Relaxed surfaces of Zr6NiGa2 (P-62m)

Miller indices refer to the conventional cell with roughly a = 7.8 Å, c = 3.4 Å. A slab's termination, or an adsorbate's site, needn't be the most stable one. Unless it was free, the lattice is the bulk crystal's, which may come from another functional.

A (11-21) slab (6 Ga, 3 Ni and 18 Zr atoms, net moment 4.6 μB), relaxed in r2SCAN with the first 9 atoms held:
27
Lattice="8.5205 0 0 -2.2335 8.2225 0 0 0 21.4051" pbc="T T F"
Ni 1.351 1.767 10.062
Zr 6.058 7.923 10.074
Zr 4.155 5.435 10.547
Zr 3.835 2.205 10.697
Zr 1.122 4.279 10.697
Zr 6.966 2.483 11.101
Zr 0.571 7.373 11.101
Ga 6.963 5.392 11.343
Ga 3.378 8.132 11.343
Zr 4.706 6.154 7.622
Ni 6.24 8.161 7.674
Zr 2.52 0.436 8.23
Zr -0.239 2.546 8.23
Zr 2.825 3.695 8.184
Zr 5.687 0.761 8.675
Ga 5.641 3.657 8.689
Zr -0.756 5.687 8.675
Ga 2.05 6.402 8.689
Zr 1.072 1.402 12.643
Ni 2.688 3.515 12.691
Zr 5.503 7.198 13.129
Zr 5.147 3.965 13.19
Zr 2.477 6.006 13.19
Zr 4.107 0.953 13.499
Zr -0.157 4.213 13.499
Ga 6.852 1.62 13.823
Ga -0.233 7.037 13.823

A (11-21) slab (6 Ga, 3 Ni and 18 Zr atoms, net moment 4.5 μB), relaxed in r2SCAN with the first 14 atoms held:
27
Lattice="8.5205 0 0 -2.2335 8.2225 0 0 0 21.4051" pbc="T T F"
Zr 4.706 6.154 6.372
Ni 6.24 8.161 6.424
Zr 2.825 3.695 6.934
Zr 2.52 0.436 6.98
Zr -0.239 2.546 6.98
Zr 5.687 0.761 7.425
Ga 5.641 3.657 7.439
Zr -0.756 5.687 7.425
Ga 2.05 6.402 7.439
Ni 1.351 1.767 8.812
Zr 6.058 7.923 8.824
Zr 4.155 5.435 9.297
Zr 3.835 2.205 9.447
Zr 1.122 4.279 9.447
Zr 6.963 2.572 9.803
Zr 0.657 7.393 9.803
Ga 6.985 5.471 10.205
Ga 3.449 8.175 10.205
Zr 1.072 1.401 11.37
Ni 2.684 3.51 11.458
Zr 5.144 3.983 11.952
Zr 2.495 6.008 11.952
Zr 5.506 7.201 11.951
Zr 4.072 0.968 12.277
Zr -0.134 4.183 12.277
Ga 6.83 1.632 12.529
Ga -0.215 7.019 12.529

A (11-21) slab (6 Ga, 3 Ni and 18 Zr atoms, net moment 4.4 μB), relaxed in r2SCAN with the first 15 atoms held:
27
Lattice="8.5205 0 0 -2.2335 8.2225 0 0 0 21.4051" pbc="T T F"
Ga 6.852 1.62 6.332
Ga -0.233 7.037 6.332
Zr 4.107 0.953 6.656
Zr -0.157 4.213 6.656
Zr 5.147 3.965 6.965
Zr 2.477 6.006 6.965
Zr 5.503 7.198 7.026
Zr 1.072 1.402 7.512
Ni 2.688 3.515 7.464
Ga 6.963 5.392 8.812
Ga 3.378 8.132 8.812
Zr 6.966 2.483 9.055
Zr 0.571 7.373 9.055
Zr 3.835 2.205 9.458
Zr 1.122 4.279 9.458
Zr 4.152 5.43 9.666
Ni 1.344 1.758 10.108
Zr 6.055 7.919 10.089
Zr 5.689 0.76 11.482
Ga 5.644 3.652 11.484
Zr -0.758 5.689 11.482
Ga 2.045 6.404 11.484
Zr 2.525 0.437 11.933
Zr -0.24 2.551 11.933
Zr 2.829 3.7 11.972
Ni 6.25 8.174 12.488
Zr 4.714 6.165 12.557

A (11-21) slab with N added as an adsorbate (6 Ga, 1 N, 3 Ni and 18 Zr atoms, net moment 5.3 μB), relaxed in r2SCAN with the first 14 atoms held:
28
Lattice="8.5205 0 0 -2.2335 8.2225 0 0 0 21.4051" pbc="T T F"
Zr 4.706 6.154 6.372
Ni 6.24 8.161 6.424
Zr 2.825 3.695 6.934
Zr 2.52 0.436 6.98
Zr -0.239 2.546 6.98
Zr 5.687 0.761 7.425
Ga 5.641 3.657 7.439
Zr -0.756 5.687 7.425
Ga 2.05 6.402 7.439
Ni 1.351 1.767 8.812
Zr 6.058 7.923 8.824
Zr 4.155 5.435 9.297
Zr 3.835 2.205 9.447
Zr 1.122 4.279 9.447
Zr 6.978 2.597 9.789
Zr 0.677 7.415 9.789
Ga 6.978 5.497 10.264
Ga 3.475 8.174 10.264
Zr 1.109 1.451 11.329
Ni 2.661 3.48 11.44
Zr 5.125 4.024 12.092
Zr 2.54 6 12.092
Zr 5.525 7.226 12.131
Zr 4.04 0.98 12.309
Zr -0.113 4.156 12.309
Ga 6.8 1.657 12.5
Ga -0.183 6.997 12.5
N 4.416 5.776 12.926

A (11-21) slab with N added as an adsorbate (6 Ga, 1 N, 3 Ni and 18 Zr atoms, net moment 4 μB), relaxed in r2SCAN with the first 15 atoms held:
28
Lattice="8.5205 0 0 -2.2335 8.2225 0 0 0 21.4051" pbc="T T F"
Ga 6.852 1.62 6.332
Ga -0.233 7.037 6.332
Zr 4.107 0.953 6.656
Zr -0.157 4.213 6.656
Zr 5.147 3.965 6.965
Zr 2.477 6.006 6.965
Zr 5.503 7.198 7.026
Zr 1.072 1.402 7.512
Ni 2.688 3.515 7.464
Ga 6.963 5.392 8.812
Ga 3.378 8.132 8.812
Zr 6.966 2.483 9.055
Zr 0.571 7.373 9.055
Zr 3.835 2.205 9.458
Zr 1.122 4.279 9.458
Zr 4.155 5.42 9.655
Ni 1.35 1.704 10.093
Zr 6.03 7.918 10.097
Ga 2.103 6.494 11.356
Zr 5.663 0.793 11.486
Ga 5.658 3.668 11.467
Zr -0.789 5.68 11.527
Zr 2.512 0.447 11.924
Zr -0.251 2.514 11.936
N 0.801 4.336 11.869
Zr 2.786 3.707 12.038
Ni -2.188 8.08 12.517
Zr 4.705 6.205 12.572
